Relaxed point defects in As4S3 (Pnma)

Each is one defect in a periodic cell, named by the atoms that it adds and removes. Nearby atoms may have rearranged, and its site needn't be the most stable one. Unless it was free, the lattice is the bulk crystal's, which may come from another functional.

One interstitial Ag atom (AgAs32S24, charge +1), relaxed in r2SCAN+rVV10:
57
Lattice="-9.1478 -7.9493 0 9.1478 -7.9493 0 0 -7.9493 10.1966" pbc="T T T"
As -6.014 -9.98 0.618
As 3.138 -9.895 0.62
Ag 2.669 -5.963 0.55
As 0.257 -13.906 0.747
As 0.011 -5.96 0.742
S -2.986 -12.224 0.861
S -3.164 -7.658 0.893
S 6.167 -7.647 0.863
S -3.164 -4.264 0.894
S 0.962 -9.866 1.158
S 0.958 -2.056 1.159
As -1.29 -15.162 2.244
As -1.293 -12.651 2.241
As -1.478 -7.22 2.263
As -1.477 -4.699 2.263
As 3.212 -15.171 2.832
As 3.205 -12.663 2.835
As -5.801 -12.584 2.913
As 3.354 -7.292 2.909
S -3.561 -9.94 3.917
S 5.585 -9.933 3.918
S 1.509 -15.601 4.187
S -7.592 -12.232 4.172
S 1.501 -12.222 4.185
S 1.564 -7.639 4.169
As 4.743 -13.916 4.348
As -4.316 -13.911 4.397
As -1.38 -17.903 4.504
As -1.379 -9.919 4.505
As 1.416 -13.911 5.668
As 1.485 -5.963 5.676
As -4.706 -9.928 5.819
As 4.441 -9.946 5.82
S -1.447 -16.23 6.01
S 7.667 -11.657 5.973
S -1.444 -11.592 6.012
S -1.481 -8.215 5.974
S 3.603 -13.909 6.249
S -5.491 -13.908 6.277
As -3.166 -16.666 7.348
As -3.166 -11.158 7.347
As 5.963 -11.219 7.324
As -3.185 -8.655 7.324
As 1.361 -18.964 7.906
As 1.355 -8.847 7.902
As 1.33 -16.461 7.978
As 1.334 -11.351 7.984
S -0.856 -21.859 9.026
S -1.08 -13.911 9.021
S 3.084 -19.437 9.239
S -6.07 -16.336 9.238
S 3.092 -16.094 9.329
S 3.096 -11.731 9.329
As -0.187 -17.781 9.453
As -0.189 -10.031 9.454
As -3.258 -13.91 9.607
As 6.104 -13.911 9.56

One interstitial Ag atom (AgAs32S24, charge -1), loosely relaxed in r2SCAN+rVV10:
57
Lattice="-9.1478 -7.9493 0 9.1478 -7.9493 0 0 -7.9493 10.1966" pbc="T T T"
As -6.096 -9.898 0.395
As 0.118 -13.764 0.634
As 0.138 -5.997 0.732
As 3.284 -9.761 0.807
S -3.341 -12.607 0.934
S 6.317 -7.991 0.922
S -2.897 -3.965 0.888
S -3.309 -7.293 0.975
S 0.875 -1.984 0.991
Ag -2.004 -9.793 1.054
S 1.183 -9.975 1.546
As -1.157 -15.226 2.204
As -1.518 -12.746 2.237
As -1.235 -4.572 2.234
As -1.489 -7.069 2.284
As 3.045 -13.133 2.713
As 3.182 -6.813 2.727
As -5.94 -12.276 3.031
As -5.891 -7.658 3.083
S -3.238 -9.946 3.254
S 5.382 -9.963 4.007
S 1.454 -7.392 4.012
S 1.336 -12.648 4.056
As 4.708 -14.031 4.345
As -4.432 -13.713 4.39
S -7.68 -11.999 4.383
As -1.39 -9.737 4.435
As -1.565 -17.837 4.518
S 1.609 -15.994 4.525
As 1.374 -5.892 5.687
As 1.416 -14.122 5.764
S -1.496 -11.488 5.902
S -1.643 -16.135 5.987
S 7.629 -11.545 6.041
As -5.046 -10.155 5.956
As 4.341 -9.973 5.96
S -1.917 -8.143 5.991
S -5.593 -13.96 6.268
S 3.607 -13.864 6.267
As -3.264 -11.267 7.266
As 5.604 -16.771 7.39
As -3.275 -16.601 7.415
As 5.952 -11.167 7.443
As 2.245 -18.831 7.585
As 1.186 -8.76 7.75
As 1.263 -11.267 7.807
As 1.176 -16.743 8.309
S -1.086 -21.93 8.974
S -1.024 -13.899 9.035
S -6.251 -16.185 9.079
S 3.001 -11.631 9.164
As -0.294 -10.02 9.299
S 3.369 -19.377 9.467
S 2.842 -15.993 9.573
As 5.934 -14.287 9.628
As -3.186 -13.605 9.616
As 0.019 -18.376 9.878

One interstitial Ag atom (AgAs32S24, atomic moments summing to 0.5 μB), loosely relaxed in r2SCAN+rVV10:
57
Lattice="-9.1478 -7.9493 0 9.1478 -7.9493 0 0 -7.9493 10.1966" pbc="T T T"
Ag 2.721 -5.97 0.453
As -5.993 -10.018 0.623
As 3.152 -9.845 0.625
As 0.247 -13.905 0.722
S -3.01 -12.228 0.837
S 6.151 -7.66 0.835
As 0.032 -5.966 0.767
S -3.154 -7.652 0.903
S -3.143 -4.253 0.901
S 0.981 -9.835 1.187
S 0.98 -2.074 1.173
As -1.301 -15.156 2.216
As -1.31 -12.666 2.216
As -1.459 -7.214 2.278
As -1.45 -4.702 2.274
As 3.211 -15.177 2.849
As 3.211 -12.671 2.838
As 3.283 -7.232 2.946
As -5.879 -12.617 2.95
S -3.555 -9.934 3.899
S 5.567 -9.947 3.914
S 1.519 -15.618 4.22
S -7.675 -12.19 4.227
S 1.517 -12.228 4.206
S 1.475 -7.665 4.21
As 4.752 -13.919 4.346
As -4.345 -13.889 4.415
As -1.398 -17.862 4.484
As -1.376 -9.957 4.486
As 1.449 -13.917 5.693
As 1.406 -5.961 5.703
As -4.69 -9.936 5.819
As 4.431 -9.937 5.83
S -1.489 -16.141 5.936
S -1.468 -11.669 5.95
S 7.701 -11.593 5.986
S -1.434 -8.274 5.984
S -5.583 -13.91 6.306
S 3.636 -13.912 6.265
As -3.183 -16.6 7.306
As -3.168 -11.213 7.317
As 5.989 -11.146 7.341
As -3.149 -8.718 7.34
As 1.368 -19.042 7.938
As 1.324 -16.563 7.939
As 1.371 -8.792 7.941
As 1.323 -11.277 7.953
S -0.849 -21.86 8.987
S -1.054 -13.913 9.034
S 3.127 -19.428 9.292
S -6.021 -16.338 9.285
S 3.114 -16.095 9.27
S 3.111 -11.727 9.281
As -0.163 -17.827 9.452
As 6.107 -13.918 9.54
As -0.174 -9.997 9.452
As -3.236 -13.903 9.619

One interstitial Mg atom (As32MgS24, charge +2), loosely relaxed in r2SCAN+rVV10:
57
Lattice="-9.1478 -7.9493 0 9.1478 -7.9493 0 0 -7.9493 10.1966" pbc="T T T"
As 3.183 -9.907 0.65
As -6.301 -9.833 0.566
S -3.135 -7.742 0.754
As 0.114 -6.083 0.773
S -3.237 -12.373 0.908
S 6.662 -7.772 0.937
S -3.102 -4.357 0.929
As 0.333 -13.269 1.031
S 0.61 -2.252 0.964
S 0.99 -9.908 1.175
As -1.471 -7.374 2.178
As -1.445 -4.884 2.316
As -1.564 -12.466 2.384
As -1.082 -14.896 2.521
As 3.159 -12.725 2.812
As 3.207 -7.089 2.796
As -6.006 -12.545 2.914
As -5.738 -7.276 2.895
S -3.566 -9.988 3.917
S 5.522 -9.916 3.927
S 1.332 -12.478 4.079
S 1.525 -7.609 4.146
S 1.73 -15.842 4.221
S -7.685 -12.181 4.303
As -4.426 -13.832 4.363
As 4.743 -13.767 4.417
As -1.447 -17.857 4.502
As -1.412 -9.726 4.554
As 1.375 -14.129 5.633
As 1.449 -5.985 5.711
As -4.778 -10.062 5.778
As 4.401 -10.021 5.833
S 7.678 -11.652 5.923
S -1.75 -8.004 5.959
S -1.545 -16.227 6.057
S -1.37 -11.377 6.107
S -5.52 -13.94 6.284
S 3.525 -13.855 6.274
As 5.72 -16.561 7.291
As 5.981 -11.295 7.291
As -3.238 -16.749 7.393
As -3.194 -11.113 7.377
As 1.041 -8.938 7.668
As 1.541 -11.366 7.782
As 1.431 -18.994 7.926
As 1.436 -16.5 8.028
S -0.984 -13.933 9.036
As -0.367 -10.596 9.137
S -0.684 -21.618 9.227
S 3.11 -19.496 9.296
S -6.728 -16.069 9.276
S 3.19 -11.462 9.282
S 3.113 -16.106 9.431
As -0.137 -17.785 9.453
As 6.225 -14.018 9.634
As -3.18 -13.927 9.554
Mg 9.105 -15.913 10.19

One interstitial Mg atom (As32MgS24), relaxed in r2SCAN+rVV10:
57
Lattice="-9.1478 -7.9493 0 9.1478 -7.9493 0 0 -7.9493 10.1966" pbc="T T T"
As 0.075 -5.833 0.153
As -5.925 -10.082 0.361
As 0.167 -14.008 0.667
As 3.135 -9.88 0.65
S -3.155 -4.283 0.901
S -2.986 -7.666 0.985
S 5.97 -7.487 1.04
S 0.941 -9.961 1.18
S 1.138 -2.018 1.176
S -2.832 -12.059 1.328
As -1.2 -4.622 1.907
As -1.071 -7.105 1.979
As 2.329 -5.314 2.11
As -1.31 -15.28 2.246
As -1.046 -12.807 2.469
As 3.146 -14.931 2.674
As 3.285 -12.434 2.891
As 3.23 -7.37 3.093
Mg -4.618 -12.179 3.261
S 5.828 -10.018 3.82
S -3.953 -9.78 4.003
S 1.457 -15.374 4.056
S -7.089 -12.105 4.084
As 4.802 -13.89 4.213
S 1.678 -12.005 4.365
As -1.662 -9.851 4.42
As -1.176 -18.146 4.511
As -4.105 -14.382 4.545
S 1.51 -7.576 4.52
As 1.533 -13.816 5.69
As 4.591 -9.948 5.664
As -7.445 -13.667 5.773
S -1.72 -11.606 5.801
S 7.673 -11.926 5.917
S -1.654 -8.202 5.932
As -4.941 -9.856 6.024
S -1.202 -16.508 6.056
S 3.732 -14.015 6.158
S -5.327 -13.985 6.411
As 5.938 -11.373 7.191
As -3.028 -16.822 7.289
As -3.3 -11.207 7.323
As -3.242 -8.694 7.421
As 1.34 -18.839 7.885
As 1.067 -11.001 7.863
As 1.256 -8.514 8.008
As 1.336 -16.34 8.116
S -1.49 -13.931 8.677
S 2.875 -11.645 8.974
S -1.172 -21.615 9.119
S 3.046 -19.396 9.202
S -6.017 -16.262 9.181
As -0.213 -17.735 9.488
S 3.05 -16.021 9.502
As -0.2 -9.764 9.613
As -3.466 -13.981 9.686
As 5.871 -13.65 9.904

One interstitial Mg atom (As32MgS24, charge -1, atomic moments summing to 0.6 μB), loosely relaxed in r2SCAN+rVV10:
57
Lattice="-9.1478 -7.9493 0 9.1478 -7.9493 0 0 -7.9493 10.1966" pbc="T T T"
S -2.82 -12.16 0.444
S 6.319 -7.715 0.449
As -6.014 -10.102 0.639
As 3.138 -9.771 0.636
As 0.537 -13.918 0.785
As 0.075 -5.968 0.779
S -3.177 -7.652 0.883
S -3.166 -4.263 0.881
S 0.96 -9.846 1.202
S 0.954 -2.074 1.196
Mg -3.692 -13.908 1.973
As -0.998 -15.111 2.216
As -0.993 -12.702 2.204
As -1.469 -7.227 2.274
As -1.461 -4.697 2.272
As 3.326 -15.176 2.918
As 3.328 -12.66 2.916
As -6.049 -12.709 3.083
As 3.095 -7.162 3.083
S -3.562 -10.165 3.802
S 5.58 -9.711 3.805
S 1.667 -15.624 4.323
S -8.097 -12.173 4.282
S 1.67 -12.201 4.319
S 1.048 -7.688 4.273
As 4.892 -13.918 4.404
As -1.421 -17.852 4.49
As -1.414 -9.976 4.485
As -4.771 -13.911 4.782
As -4.797 -10.32 5.649
As 4.347 -9.556 5.652
As 0.863 -5.957 5.708
As 1.587 -13.911 5.784
S -1.41 -16.111 5.929
S -1.407 -11.716 5.924
S 7.42 -11.527 6.019
S -1.716 -8.351 6.013
S 3.791 -13.912 6.328
S -6.221 -13.913 6.673
As -3.205 -16.388 7.212
As -3.202 -11.44 7.207
As 5.686 -10.922 7.268
As -3.45 -8.957 7.26
As 1.395 -18.876 7.907
As 1.393 -8.953 7.9
As 1.345 -16.377 8.065
As 1.344 -11.451 8.07
S -0.391 -21.867 8.878
S -1.054 -13.915 9.06
As 6.538 -13.916 9.198
S 3.103 -19.342 9.259
S -6.047 -16.438 9.254
As -0.168 -17.733 9.484
S 3.024 -15.945 9.454
S 3.02 -11.882 9.462
As -0.174 -10.088 9.478
As -3.248 -13.908 9.602

One interstitial Mg atom (As32MgS24, charge +1, atomic moments summing to 0.6 μB), loosely relaxed in r2SCAN+rVV10:
57
Lattice="-9.1478 -7.9493 0 9.1478 -7.9493 0 0 -7.9493 10.1966" pbc="T T T"
Mg 8.982 -7.916 0.042
As -6.364 -9.85 0.64
As 3.204 -9.9 0.628
S 6.529 -7.916 0.714
S -3.29 -12.405 0.807
S -3.155 -7.721 0.76
As 0.112 -6.084 0.775
S -3.099 -4.342 0.92
S 0.537 -2.286 0.946
As 0.294 -13.302 1.195
S 1.022 -9.891 1.191
As -1.488 -7.359 2.178
As -1.44 -4.865 2.306
As -1.661 -12.556 2.398
As -1.062 -14.893 2.525
As 3.217 -7.106 2.81
As 3.364 -15.099 2.904
As -5.96 -12.563 2.909
As 3.277 -12.596 2.96
S -3.62 -9.972 3.878
S 5.595 -9.859 3.896
S 1.475 -7.61 4.09
S 1.695 -15.672 4.249
S -7.699 -12.184 4.231
S 1.543 -12.25 4.303
As -4.445 -13.868 4.416
As -1.388 -17.805 4.521
As 4.843 -13.826 4.455
As -1.447 -9.86 4.49
As 1.349 -5.98 5.643
As 1.491 -13.992 5.731
As -4.805 -10.039 5.754
As 4.437 -9.974 5.783
S 7.706 -11.604 5.937
S -1.676 -8.16 5.943
S -1.458 -11.545 6.001
S -1.52 -16.183 6.079
S -5.638 -13.953 6.285
S 3.67 -13.94 6.339
As 5.979 -11.261 7.274
As -3.247 -11.211 7.295
As -3.37 -8.705 7.284
As -3.232 -16.72 7.379
As 1.574 -11.289 7.783
As 1.067 -8.863 7.75
As 1.409 -19.05 7.944
As 1.427 -16.551 8
S -0.979 -13.937 9.039
S -0.68 -21.643 9.124
As -0.37 -10.565 9.094
S 3.109 -19.515 9.301
S 3.165 -11.45 9.325
S 3.128 -16.137 9.362
S -6.734 -16.049 9.401
As -0.117 -17.816 9.48
As 6.259 -14.085 9.546
As -3.176 -13.913 9.55

One interstitial Mg atom (As32MgS24, charge -2), relaxed in r2SCAN+rVV10:
57
Lattice="-9.1478 -7.9493 0 9.1478 -7.9493 0 0 -7.9493 10.1966" pbc="T T T"
As 3.418 -9.536 0.423
As 0.345 -4.951 0.424
As -5.875 -9.734 0.532
Mg 0.428 -8.161 0.492
As 0.233 -13.491 0.551
S -3.051 -4.477 0.919
S -3.185 -12.268 0.971
S -3.097 -7.795 1.062
S 6.464 -7.663 1.173
S 1.124 -1.955 1.202
S 1.722 -9.872 1.764
As -1.306 -12.36 2.153
As -1.27 -4.91 2.224
As -0.938 -14.832 2.296
As -1.305 -7.409 2.374
As 3.201 -12.895 2.732
As -5.868 -7.449 2.898
As 3.277 -6.998 2.89
As -6.013 -12.45 3.015
S 5.114 -9.982 3.806
As 7.344 -9.956 4.15
S -3.587 -9.935 4.092
As 4.864 -14.029 4.22
S 1.539 -12.468 4.157
S 1.588 -7.607 4.213
S 1.702 -15.845 4.396
S -7.723 -12.168 4.388
As -4.417 -13.693 4.463
As -1.419 -9.69 4.663
S -1.766 -16.201 5.632
S 7.469 -11.629 5.645
As 1.626 -14.051 5.756
As 4.188 -10.014 5.824
As 1.419 -6.026 5.797
S -1.28 -11.542 5.994
As -4.701 -10.282 5.99
S 3.842 -13.948 6.192
S -1.724 -8.191 6.326
S -5.543 -13.902 6.37
As -3.297 -16.665 7.173
As 5.927 -11.204 7.179
As -3.005 -11.473 7.387
As -3.329 -9.01 7.629
As 1.021 -16.871 7.674
As 1.547 -10.973 7.831
As 1.333 -19.255 8.087
As 1.178 -8.482 8.162
S -1.095 -21.765 8.996
As -0.498 -18.071 9.093
S 3.384 -19.227 9.151
S -6.082 -15.981 9.237
S 2.515 -15.828 9.219
S -0.816 -14.207 9.151
S 3.29 -11.382 9.18
As -0.098 -10.549 9.589
As -3.065 -14.151 9.665
As 5.98 -14.063 9.801

One interstitial Cu atom (As32CuS24, charge +1), loosely relaxed in r2SCAN+rVV10:
57
Lattice="-9.1478 -7.9493 0 9.1478 -7.9493 0 0 -7.9493 10.1966" pbc="T T T"
As -6.03 -9.937 0.618
As 3.141 -9.941 0.594
As 0.218 -13.906 0.738
S -3.059 -4.216 0.736
S 6.17 -7.695 0.812
S -3.045 -12.26 0.883
S -3.039 -7.615 0.947
As 0.241 -5.796 0.893
S 0.886 -9.877 1.142
S 0.928 -1.98 1.157
Cu 0.543 -7.883 2.114
As -1.311 -15.196 2.215
As -1.346 -12.694 2.249
As -1.438 -4.537 2.2
As -1.617 -6.985 2.533
As -5.874 -12.707 2.769
As 3.538 -7.251 2.804
As 3.189 -15.121 2.892
As 3.223 -12.622 2.916
S -3.6 -9.918 3.895
S 5.576 -9.938 3.941
S 1.43 -4.484 3.998
S 1.765 -7.852 4.068
S 1.456 -15.537 4.21
S 1.505 -12.159 4.237
As 4.711 -13.899 4.446
As -4.317 -13.785 4.384
As -1.392 -17.839 4.539
As -1.431 -10.035 4.506
As 1.422 -6.105 5.537
As 1.374 -13.86 5.709
As 4.425 -10.009 5.839
As -4.762 -9.853 5.782
S -1.533 -16.172 6.043
S -1.593 -11.703 6.004
S 7.707 -11.612 5.986
S -1.425 -8.338 5.986
S -5.583 -13.915 6.207
S 3.544 -13.896 6.327
As -3.301 -11.166 7.315
As 5.981 -11.238 7.336
As -3.18 -8.668 7.306
As -3.236 -16.685 7.374
As 1.403 -16.674 7.886
As 1.366 -11.128 7.922
As 1.312 -19.175 7.963
As 1.389 -8.63 7.971
S -0.893 -21.829 9.011
S -0.8 -14.013 9.151
S 3.087 -16.235 9.28
S 3.053 -11.599 9.289
S 2.958 -19.632 9.4
As -0.224 -17.819 9.381
S -6.079 -16.166 9.365
As -0.183 -9.893 9.429
As -3.024 -13.953 9.552
As 6.069 -13.924 9.556

One interstitial Cu atom (As32CuS24, charge +3), loosely relaxed in r2SCAN+rVV10:
57
Lattice="-9.1478 -7.9493 0 9.1478 -7.9493 0 0 -7.9493 10.1966" pbc="T T T"
Cu 8.746 -8.053 0.229
As -6.243 -9.852 0.558
As 3.075 -9.995 0.666
S -3.063 -7.627 0.699
S -3.044 -12.268 0.81
S 6.296 -7.751 0.903
As 0.237 -5.949 0.904
S -3.056 -4.221 0.912
S 0.549 -2.045 0.902
As 0.382 -13.668 0.976
S 0.826 -10.014 1.095
As -1.467 -7.254 2.205
As -1.45 -12.636 2.335
As -1.467 -4.777 2.368
As -1.369 -15.114 2.498
As -5.9 -12.69 2.918
As 3.177 -12.645 2.921
As 3.179 -7.229 2.906
As 3.361 -15.132 2.963
S -3.504 -9.993 3.781
S 5.655 -9.918 3.888
S 1.615 -15.716 4.21
S 1.348 -12.342 4.153
S -7.623 -12.198 4.221
S 1.434 -7.628 4.208
As -4.43 -13.976 4.484
As -1.352 -9.79 4.481
As -1.322 -17.952 4.554
As 4.701 -13.747 4.572
As -4.76 -10.027 5.606
As 1.271 -14.028 5.655
As 4.452 -9.897 5.741
As 1.355 -5.93 5.699
S -1.674 -8.064 5.894
S -1.411 -16.262 6.043
S 7.641 -11.695 6.017
S -1.413 -11.432 6.028
S -5.617 -13.955 6.345
S 3.425 -13.826 6.383
As -3.4 -8.609 7.178
As -3.173 -16.652 7.329
As 5.913 -11.194 7.309
As -3.233 -11.097 7.266
As 1.354 -8.839 7.689
As 1.541 -11.286 7.793
As 1.44 -19.043 7.885
As 1.451 -16.555 7.998
As -0.41 -10.235 9.088
S -0.655 -21.97 9.214
S -6.317 -16.158 9.231
S -0.778 -13.744 9.154
S 3.05 -19.588 9.322
As -0.221 -17.844 9.353
S 3.021 -11.64 9.418
S 3.074 -16.178 9.474
As -3.052 -13.789 9.542
As 6.171 -13.973 9.594

One interstitial Cu atom (As32CuS24, charge -1), loosely relaxed in r2SCAN+rVV10:
57
Lattice="-9.1478 -7.9493 0 9.1478 -7.9493 0 0 -7.9493 10.1966" pbc="T T T"
Cu 7.751 -7.122 0.185
As -6 -10.121 0.487
As 3.196 -9.878 0.472
S 5.582 -7.51 0.718
As 0.248 -6.02 0.743
As 0.532 -13.855 0.914
S -3.019 -7.663 0.912
S -2.976 -4.278 0.915
S -2.961 -11.998 0.973
S 1.054 -9.945 1.175
S 1.043 -1.926 1.236
As -1.14 -12.562 2.188
As -1.299 -7.257 2.26
As -1.263 -4.74 2.256
As -0.824 -14.978 2.485
As -5.874 -12.819 2.659
As 3.151 -7.373 2.764
As 3.324 -15.234 3.018
As 3.256 -12.728 2.954
S 5.523 -9.968 3.93
S -7.551 -12.247 4.014
S -3.635 -9.976 3.952
As -4.399 -14.079 4.213
S 1.422 -7.666 4.162
As 4.949 -13.909 4.363
S 1.665 -12.294 4.438
As -1.437 -17.787 4.474
S 1.781 -15.687 4.54
As -1.444 -10.163 4.494
As 1.432 -5.921 5.569
S -1.57 -15.985 5.815
S -1.64 -11.984 5.8
As -4.732 -10.065 5.882
As 4.415 -9.863 5.855
As 1.775 -13.944 5.967
S -1.436 -19.369 6.077
S -5.529 -13.944 6.132
S -1.412 -8.595 6.115
S 3.99 -13.881 6.361
As -3.213 -16.415 7.238
As -3.254 -11.5 7.249
As -3.142 -18.907 7.432
As -3.131 -9.001 7.478
As 1.161 -16.987 7.847
As 0.977 -10.779 7.884
As 1.311 -19.47 8.085
As 1.376 -8.333 8.121
S 7.338 -14.015 8.438
S 2.908 -16.304 9.029
S -0.903 -13.942 9.047
S 2.675 -11.608 9.045
S 3.126 -19.662 9.353
S -5.938 -16.234 9.372
As -0.212 -18.154 9.566
As -3.089 -13.92 9.624
As 5.49 -13.616 9.626
As -0.238 -9.454 9.663

One interstitial Cu atom (As32CuS24, atomic moments summing to 0.5 μB), loosely relaxed in r2SCAN+rVV10:
57
Lattice="-9.1478 -7.9493 0 9.1478 -7.9493 0 0 -7.9493 10.1966" pbc="T T T"
As -5.922 -9.801 0.577
S -2.988 -4.205 0.622
As 2.991 -9.931 0.685
As 0.262 -13.941 0.793
S -3.089 -7.65 0.809
S 6.183 -7.733 0.81
As 0.367 -5.739 0.763
S -3.011 -12.295 0.943
S 0.719 -9.79 1.154
S 1.049 -1.949 1.16
Cu 0.261 -7.738 2.11
As -1.394 -4.623 2.099
As -1.295 -15.257 2.22
As -1.315 -12.752 2.306
As -1.965 -6.958 2.654
As -5.871 -12.614 2.791
As 3.451 -7.163 2.755
As 3.309 -15.256 3.033
As 3.467 -12.773 2.956
S -3.488 -10 3.886
S 5.542 -9.925 3.894
S 1.673 -7.752 3.99
S -7.681 -12.305 4.05
S 1.662 -12.186 4.124
S 1.444 -15.548 4.206
As -4.369 -13.8 4.396
As -1.415 -17.921 4.458
As -1.342 -10.047 4.571
As 4.76 -14.063 4.674
As 1.38 -6.045 5.514
As 1.305 -13.815 5.648
As -4.73 -9.911 5.724
As 4.406 -10.012 5.798
S 7.652 -11.719 5.872
S -1.492 -16.303 6.03
S -1.451 -8.323 6.015
S -1.54 -11.679 6.107
S -5.631 -13.948 6.219
S 3.381 -13.91 6.469
As 5.945 -11.337 7.244
As -3.308 -11.158 7.348
As -3.242 -8.66 7.284
As -3.203 -16.785 7.365
As 1.378 -16.622 7.926
As 1.467 -11.104 7.941
As 1.282 -19.124 7.992
As 1.367 -8.601 7.968
S -0.736 -13.957 9.034
S -0.854 -21.834 9.068
S -6.095 -16.038 9.32
S 3.221 -11.466 9.257
As -0.308 -17.76 9.35
S 3.029 -16.222 9.373
S 2.881 -19.613 9.469
As -2.945 -13.974 9.465
As -0.11 -9.934 9.464
As 6.099 -13.937 9.589

One interstitial Cu atom (As32CuS24, charge -2, atomic moments summing to 0.6 μB), relaxed in r2SCAN+rVV10:
57
Lattice="-9.1478 -7.9493 0 9.1478 -7.9493 0 0 -7.9493 10.1966" pbc="T T T"
Cu 2.888 -5.97 0.164
As 3.318 -9.42 0.533
As 0.343 -13.664 0.606
As -6.079 -10.07 0.66
As 0.221 -6.206 0.729
S -3.031 -12.218 0.846
S -3.127 -7.707 0.865
S -2.894 -4.311 1.018
S 6.406 -7.66 1.074
S 0.864 -1.961 1.117
S 1.241 -9.775 1.291
As -1.231 -12.435 2.119
As -1.026 -14.912 2.284
As -1.363 -7.401 2.277
As -1.2 -4.908 2.334
As 3.077 -6.628 2.452
As 3.221 -12.852 2.749
As -5.8 -7.413 2.874
As -6.38 -12.241 2.979
S 5.278 -10 3.908
As -4.532 -13.481 4.005
S -3.53 -9.885 4.047
As 4.882 -13.96 4.24
S 1.538 -12.482 4.154
S 1.75 -15.862 4.338
S 0.764 -7.444 4.342
As 7.489 -9.988 4.372
S -7.796 -11.9 4.705
As -1.344 -9.781 4.656
S -1.684 -16.098 5.674
As 1.633 -14.102 5.73
As 1.339 -5.963 5.826
S -1.327 -11.68 5.916
As -4.708 -10.21 5.911
As 4.243 -9.826 5.859
S -5.515 -14.101 5.987
S 7.481 -11.554 5.996
S 3.84 -13.935 6.196
S -1.592 -8.304 6.331
As -3.273 -16.442 7.177
As -3.086 -11.527 7.272
As 5.859 -10.986 7.385
As -3.271 -9.068 7.597
As 1.029 -16.841 7.813
As 1.421 -8.904 7.816
As 1.278 -11.41 7.989
As 1.568 -19.156 8.079
S -0.914 -21.863 8.994
S -0.971 -14.018 9.041
S 3.059 -15.773 9.14
S -6.005 -16.468 9.203
S 3.516 -19.157 9.36
S 2.974 -11.883 9.422
As -0.204 -9.961 9.372
As -0.037 -18.064 9.581
As 6.085 -14.029 9.692
As -3.14 -13.904 9.662

One interstitial Cu atom (As32CuS24, charge -3), loosely relaxed in r2SCAN+rVV10:
57
Lattice="-9.1478 -7.9493 0 9.1478 -7.9493 0 0 -7.9493 10.1966" pbc="T T T"
As 0.338 -13.535 0.305
As 3.292 -9.478 0.37
As -6.026 -9.906 0.591
S -3.029 -7.918 0.666
As 0.264 -6.213 0.65
S -3.008 -12.207 0.926
S -2.999 -4.546 1.076
S 0.947 -1.967 1.207
S 6.633 -7.628 1.342
S 1.659 -9.945 1.749
As -1.028 -12.263 1.931
As -1.248 -7.652 2.044
As 3.373 -6.479 2.017
As -0.695 -14.71 2.251
As -1.259 -5.164 2.34
Cu 1.687 -7.925 2.651
As 3.254 -12.783 2.84
As -6.045 -12.196 2.914
As -5.747 -7.347 2.932
S 4.99 -9.959 3.939
As -4.528 -13.775 4.014
S -3.641 -9.883 4.107
As 7.234 -9.883 4.122
As 4.975 -13.91 4.26
S 1.644 -12.443 4.344
S -7.779 -11.99 4.335
S 1.893 -15.835 4.468
S 0.654 -7.622 4.526
As -1.48 -9.9 4.759
S -1.822 -15.977 5.407
As 1.275 -5.863 5.713
S 7.554 -11.398 5.761
As 1.811 -14.084 5.88
S -1.524 -11.835 5.92
As -4.871 -10.273 5.931
S -5.639 -14.117 5.981
As 4.284 -10.029 6.041
S 4.029 -13.93 6.265
S -1.74 -8.493 6.509
As -3.265 -16.364 7.056
As -3.309 -11.688 7.253
As -2.807 -18.738 7.53
As -3.459 -9.246 7.707
As 0.863 -16.771 7.794
As 1.227 -19.18 7.958
As 1.253 -11.123 7.968
As 1.275 -8.615 7.982
S 7.969 -13.952 8.923
S 2.551 -15.855 9.038
S -1.007 -13.944 8.98
S 3.244 -19.222 9.142
As -0.49 -18.111 9.259
S -6.132 -16.142 9.309
S 2.986 -11.583 9.282
As -0.234 -9.873 9.528
As -3.165 -14.021 9.598
As 5.963 -14.122 9.947

One interstitial B atom (As32BS24, charge +3), loosely relaxed in r2SCAN+rVV10:
57
Lattice="-9.1478 -7.9493 0 9.1478 -7.9493 0 0 -7.9493 10.1966" pbc="T T T"
As 0.254 -14.081 0.725
As -6.229 -10.072 0.672
As 3.127 -9.762 0.66
S -2.839 -12.074 0.807
S -2.886 -7.737 0.918
S 6.039 -7.5 0.953
As 0.414 -5.761 1.023
S -2.893 -4.299 0.985
S 0.7 -2.078 1.08
S 0.698 -9.374 1.17
B 0.46 -7.713 2.052
As -1.151 -12.609 2.159
As -1.355 -15.113 2.307
As 3.631 -7.196 2.473
As -1.329 -4.738 2.467
As -1.588 -7.236 2.619
As 3.259 -15.032 2.832
As -5.478 -12.637 2.803
As 3.334 -12.539 2.965
S 1.567 -7.744 3.575
S -7.424 -12.237 3.872
S -3.587 -9.901 3.862
S 5.732 -9.901 3.931
S 1.475 -15.477 4.075
S 1.577 -12.096 4.231
As -4.317 -14.142 4.404
As 4.745 -13.906 4.498
As -1.45 -10.227 4.55
As -1.277 -17.881 4.658
As 1.269 -5.974 5.231
As 1.364 -13.851 5.629
As 4.455 -9.953 5.748
As -4.803 -9.759 5.709
S -5.849 -14.338 6.034
S -1.821 -11.89 6.011
S -1.376 -8.522 6.021
S 7.666 -11.648 6.103
S -1.448 -16.231 6.175
S 3.513 -13.943 6.334
As -3.504 -11.197 7.28
As 5.865 -11.232 7.343
As -3.172 -8.72 7.313
As -3.263 -16.676 7.395
As 1.49 -16.643 7.803
As 1.314 -11.212 7.869
As 1.421 -8.714 7.938
As 1.119 -19.102 8.176
S -0.909 -21.993 9.023
S 3.157 -16.199 9.236
As -0.336 -17.395 9.315
S -0.596 -13.997 9.285
As -0.286 -9.906 9.292
S -6.102 -16.316 9.418
S 2.865 -11.771 9.355
As 6.073 -13.793 9.572
S 2.67 -19.553 9.736
As -2.84 -13.916 9.671
